Relaxed structures: Fm-3m Ag(110) on F-43m TiCoSb(110)

6 cells of Ag(110) on 3 of TiCoSb(110), with [1-11] along [1-1-2]; the film is strained by +1.1% and +1.1% in the plane and −0.7% along its normal. The learned potential PET-MAD placed the film on the substrate, for up to three pairs of terminations. DFT then relaxed up to 6 Å on each side of the interface, with the rest of the substrate held and the rest of the film rigid, and the same atoms of each slab alone.

The interface (Ag48Co33Sb33Ti33), relaxed in r2SCAN+rVV10:
147
Lattice="4.1292 5.8395 0 -8.2583 5.8395 0 0 0 46.08" pbc="T T F"
Sb -0.004 2.806 6.644
Sb -4.133 8.646 6.644
Sb -0.004 8.646 6.644
Co -2.069 4.296 6.991
Co 2.061 4.296 6.991
Ti -4.13 5.751 6.957
Ti -0.001 5.751 6.957
Co -2.069 10.136 6.991
Ti -4.13 11.59 6.957
Ti -2.063 2.92 8.802
Ti -6.192 8.759 8.802
Ti -2.063 8.759 8.802
Co -0.003 1.406 8.871
Sb -6.196 5.836 8.918
Sb -2.067 5.836 8.918
Sb 2.063 5.836 8.918
Co -4.132 7.245 8.871
Co -0.003 7.245 8.871
Sb -0.002 2.91 10.909
Ti -4.128 5.83 10.949
Ti 0.001 5.83 10.949
Sb -4.131 8.75 10.909
Sb -0.002 8.75 10.909
Ti -4.128 11.67 10.949
Co -2.066 4.369 10.961
Co 2.063 4.369 10.961
Co -2.066 10.209 10.961
Co 0 1.46 12.985
Ti -2.065 2.92 12.985
Ti 2.065 2.92 12.985
Sb -6.194 5.84 12.985
Sb -2.065 5.84 12.985
Sb 2.065 5.84 12.985
Co -4.129 7.299 12.985
Co 0 7.299 12.985
Ti -2.065 8.759 12.985
Ti 0 0 15.05
Sb -4.129 2.92 15.05
Sb 0 2.92 15.05
Co -6.194 4.38 15.05
Co -2.065 4.38 15.05
Co 2.065 4.38 15.05
Ti -4.129 5.84 15.05
Ti 0 5.84 15.05
Sb -4.129 8.759 15.05
Co 0 1.46 17.114
Ti -2.065 2.92 17.114
Ti 2.065 2.92 17.114
Sb -6.194 5.84 17.114
Sb -2.065 5.84 17.114
Sb 2.065 5.84 17.114
Co -4.129 7.299 17.114
Co 0 7.299 17.114
Ti -2.065 8.759 17.114
Ti 0 0 19.179
Sb -4.129 2.92 19.179
Sb 0 2.92 19.179
Co -6.194 4.38 19.179
Co -2.065 4.38 19.179
Co 2.065 4.38 19.179
Ti -4.129 5.84 19.179
Ti 0 5.84 19.179
Sb -4.129 8.759 19.179
Co 0 1.46 21.243
Ti -2.065 2.92 21.243
Ti 2.065 2.92 21.243
Sb -6.194 5.84 21.243
Sb -2.065 5.84 21.243
Sb 2.065 5.84 21.243
Co -4.129 7.299 21.243
Co 0 7.299 21.243
Ti -2.065 8.759 21.243
Sb -4.125 2.925 23.308
Sb -0.004 2.919 23.302
Co -6.193 4.385 23.314
Co -2.064 4.387 23.308
Co 2.065 4.371 23.286
Ti -4.128 5.835 23.305
Ti -0.015 5.838 23.291
Sb -4.129 8.752 23.316
Ti -4.121 11.67 23.302
Co -0.009 1.429 25.347
Sb 2.04 5.859 25.297
Co -0.008 7.284 25.334
Ti 2.04 2.936 25.381
Ti -2.032 2.951 25.405
Sb -6.17 5.864 25.369
Sb -2.075 5.86 25.361
Co -4.12 7.286 25.386
Ti -2.071 8.795 25.395
Co 2.019 4.404 27.329
Ti 0.017 5.798 27.324
Ti -4.185 11.561 27.255
Co -6.19 4.449 27.431
Co -2.019 4.423 27.393
Ti -4.112 5.76 27.444
Sb -4.144 8.748 27.441
Sb 0.002 8.69 27.413
Sb 0.033 2.794 27.526
Ag 2.256 5.726 29.53
Ag -7.219 6.625 29.498
Ag -1.871 8.454 29.492
Ag -3.091 3.735 29.727
Ag -0.453 4.637 29.702
Ag -4.567 7.454 29.72
Ag -5.301 5.059 30.868
Ag 0.23 7.112 30.946
Ag -3.893 10.051 30.864
Ag -1.073 2.175 31.012
Ag 1.661 3.23 30.978
Ag -2.477 6.105 30.993
Ag 2.311 5.632 32.39
Ag -7.282 6.591 32.381
Ag -4.56 7.567 32.443
Ag -1.837 8.547 32.381
Ag -3.201 3.666 32.459
Ag -0.433 4.64 32.468
Ag 1.641 3.181 33.845
Ag -5.258 5.122 33.815
Ag 0.245 7.075 33.833
Ag -3.881 10.019 33.805
Ag -1.126 2.202 33.852
Ag -2.511 6.121 33.852
Ag -3.192 3.673 35.275
Ag -0.439 4.647 35.275
Ag 2.313 5.62 35.275
Ag -7.321 6.593 35.275
Ag -4.569 7.566 35.275
Ag -1.816 8.54 35.275
Ag -1.123 2.216 36.681
Ag 1.63 3.189 36.681
Ag -5.252 5.136 36.681
Ag -2.499 6.109 36.681
Ag 0.254 7.082 36.681
Ag -3.876 10.002 36.681
Ag -3.191 3.675 38.178
Ag -0.438 4.648 38.178
Ag 2.315 5.621 38.178
Ag -7.32 6.595 38.178
Ag -4.567 7.568 38.178
Ag -1.815 8.541 38.178
Ag -1.129 2.215 39.47
Ag 1.624 3.188 39.47
Ag -5.258 5.134 39.47
Ag -2.505 6.108 39.47
Ag 0.247 7.081 39.47
Ag -3.882 10.001 39.47

The strained slab of Fm-3m Ag(110) alone (Ag48), relaxed in r2SCAN+rVV10:
48
Lattice="4.1292 5.8395 0 -8.2583 5.8395 0 0 0 23.04" pbc="T T F"
Ag -3.199 3.669 6.606
Ag -0.446 4.642 6.606
Ag 2.306 5.615 6.608
Ag -7.329 6.582 6.606
Ag -4.576 7.562 6.605
Ag -1.822 8.539 6.605
Ag -1.131 2.208 7.897
Ag 1.619 3.179 7.896
Ag -5.258 5.13 7.899
Ag -2.509 6.104 7.893
Ag 0.243 7.076 7.898
Ag -3.886 9.993 7.899
Ag -3.189 3.672 9.4
Ag -0.438 4.644 9.402
Ag 2.313 5.615 9.402
Ag -7.323 6.589 9.4
Ag -4.568 7.563 9.4
Ag -1.815 8.536 9.4
Ag -1.13 2.208 10.799
Ag 1.622 3.181 10.799
Ag -5.259 5.127 10.798
Ag -2.507 6.102 10.798
Ag 0.246 7.076 10.799
Ag -3.882 9.994 10.799
Ag -3.2 3.665 12.24
Ag -0.447 4.639 12.24
Ag 2.306 5.612 12.24
Ag -7.329 6.585 12.24
Ag -4.576 7.558 12.24
Ag -1.823 8.532 12.24
Ag -1.13 2.208 13.646
Ag 1.622 3.181 13.646
Ag -5.26 5.128 13.646
Ag -2.507 6.101 13.646
Ag 0.246 7.074 13.646
Ag -3.883 9.994 13.646
Ag -3.198 3.667 15.143
Ag -0.446 4.64 15.143
Ag 2.307 5.613 15.143
Ag -7.327 6.587 15.143
Ag -4.575 7.56 15.143
Ag -1.822 8.533 15.143
Ag -1.136 2.207 16.435
Ag 1.616 3.18 16.435
Ag -5.266 5.126 16.435
Ag -2.513 6.1 16.435
Ag 0.24 7.073 16.435
Ag -3.889 9.993 16.435
